Relaxed structures: Ag(111) on NbC(110) (rock salt structure)

The metal film is strained to fit the substrate, and the learned potential PET-MAD placed it. DFT then relaxed the substrate's upper half and the film's two nearest planes, with the rest of the film rigid.

The strained film alone (40 Ag atoms), relaxed in r2SCAN+rVV10:
40
Lattice="3.1645 4.4753 0 -9.4936 8.9506 0 0 0 28.4258" pbc="T T F"
Ag -1.473 5.179 15.746
Ag -4.03 10.539 15.75
Ag -0.207 2.492 15.753
Ag -3.067 2.95 15.752
Ag 1.369 4.734 15.753
Ag -4.335 5.637 15.758
Ag -2.749 7.874 15.754
Ag -5.608 8.3 15.757
Ag -8.439 8.749 15.755
Ag -6.874 10.997 15.754
Ag -1.802 1.92 18.107
Ag -0.219 4.158 18.114
Ag -3.068 4.61 18.108
Ag -1.484 6.844 18.121
Ag -4.333 7.3 18.112
Ag -7.182 7.739 18.118
Ag -2.752 9.538 18.114
Ag -5.599 9.976 18.112
Ag -8.451 10.416 18.115
Ag -6.868 12.654 18.114
Ag -0.537 0.891 20.468
Ag 1.045 3.128 20.468
Ag -1.803 3.576 20.468
Ag -0.221 5.814 20.468
Ag -3.069 6.261 20.468
Ag -5.917 6.709 20.468
Ag -1.487 8.499 20.468
Ag -4.335 8.946 20.468
Ag -7.183 9.394 20.468
Ag -5.601 11.632 20.468
Ag -0.432 2.532 22.821
Ag 1.15 4.769 22.821
Ag -1.698 5.217 22.821
Ag -4.546 5.664 22.821
Ag -0.115 7.455 22.821
Ag -2.964 7.902 22.821
Ag -5.812 8.35 22.821
Ag -8.66 8.797 22.821
Ag -4.229 10.587 22.821
Ag -7.077 11.035 22.821

The substrate's slab alone (30 C and 30 Nb atoms), relaxed in r2SCAN+rVV10:
60
Lattice="3.1645 4.4753 0 -9.4936 8.9506 0 0 0 28.4258" pbc="T T F"
C -4.747 4.475 5.5
C -1.582 4.476 5.5
C 1.582 4.476 5.5
C -7.911 8.951 5.5
C -4.747 8.951 5.5
Nb -1.582 2.238 5.678
Nb 1.582 2.238 5.678
Nb -4.747 6.713 5.678
Nb -1.582 6.713 5.678
Nb -4.747 11.188 5.678
Nb 0 0 6.979
C 0 2.238 7.043
Nb -3.165 4.475 6.979
Nb 0 4.476 6.979
C -6.329 6.713 7.043
C -3.164 6.713 7.043
C 0 6.713 7.043
Nb -6.329 8.951 6.979
Nb -3.165 8.951 6.979
C -6.329 11.188 7.043
Nb -1.582 2.238 8.652
Nb 1.582 2.238 8.652
C -4.747 4.475 8.652
C -1.582 4.475 8.652
C 1.582 4.475 8.652
Nb -4.747 6.713 8.652
Nb -1.582 6.713 8.652
C -7.911 8.951 8.652
C -4.747 8.951 8.652
Nb -4.747 11.188 8.652
C 0 2.237 10.219
C -6.329 6.712 10.219
C -3.164 6.713 10.219
C 0 6.712 10.219
C -6.329 11.188 10.219
Nb 0 0 10.263
Nb -3.165 4.475 10.263
Nb 0 4.475 10.263
Nb -6.329 8.95 10.263
Nb -3.165 8.95 10.263
Nb -1.583 2.237 11.909
Nb 1.582 2.237 11.909
C -4.747 4.475 11.854
C -1.583 4.475 11.854
C 1.582 4.475 11.854
Nb -4.747 6.713 11.909
Nb -1.583 6.713 11.909
C -7.912 8.95 11.854
C -4.747 8.95 11.854
Nb -4.747 11.188 11.909
Nb 0 0 13.22
Nb -3.165 4.475 13.22
Nb 0 4.475 13.22
Nb -6.329 8.95 13.22
Nb -3.165 8.95 13.22
C 0 2.237 13.388
C -6.329 6.713 13.388
C -3.165 6.713 13.388
C 0 6.713 13.388
C -6.329 11.188 13.388

The strained film alone (40 Ag atoms), relaxed in r2SCAN+rVV10:
40
Lattice="3.1645 4.4753 0 -9.4936 8.9506 0 0 0 28.4258" pbc="T T F"
Ag -0.907 2.789 15.498
Ag 0.675 5.027 15.498
Ag -2.173 5.474 15.498
Ag -5.021 5.922 15.498
Ag -0.591 7.712 15.498
Ag -3.439 8.16 15.498
Ag -6.287 8.607 15.498
Ag -9.135 9.055 15.498
Ag -4.705 10.845 15.498
Ag -7.553 11.292 15.498
Ag 0.364 1.762 17.856
Ag 1.946 3.999 17.856
Ag -0.902 4.447 17.856
Ag -3.75 4.894 17.856
Ag 0.68 6.684 17.856
Ag -2.168 7.132 17.856
Ag -5.016 7.58 17.856
Ag -7.864 8.027 17.856
Ag -3.434 9.817 17.856
Ag -6.282 10.265 17.856
Ag -1.208 1.189 20.205
Ag 0.374 3.426 20.205
Ag -2.474 3.874 20.205
Ag -0.892 6.112 20.205
Ag -3.74 6.559 20.205
Ag -6.588 7.007 20.205
Ag -2.158 8.797 20.205
Ag -5.006 9.244 20.205
Ag -7.854 9.692 20.205
Ag -6.272 11.93 20.205
Ag -1.103 2.83 22.558
Ag 0.479 5.067 22.558
Ag -2.369 5.515 22.558
Ag -5.217 5.962 22.558
Ag -0.786 7.753 22.558
Ag -3.635 8.2 22.558
Ag -6.483 8.648 22.558
Ag -9.331 9.095 22.558
Ag -4.9 10.885 22.558
Ag -7.748 11.333 22.558
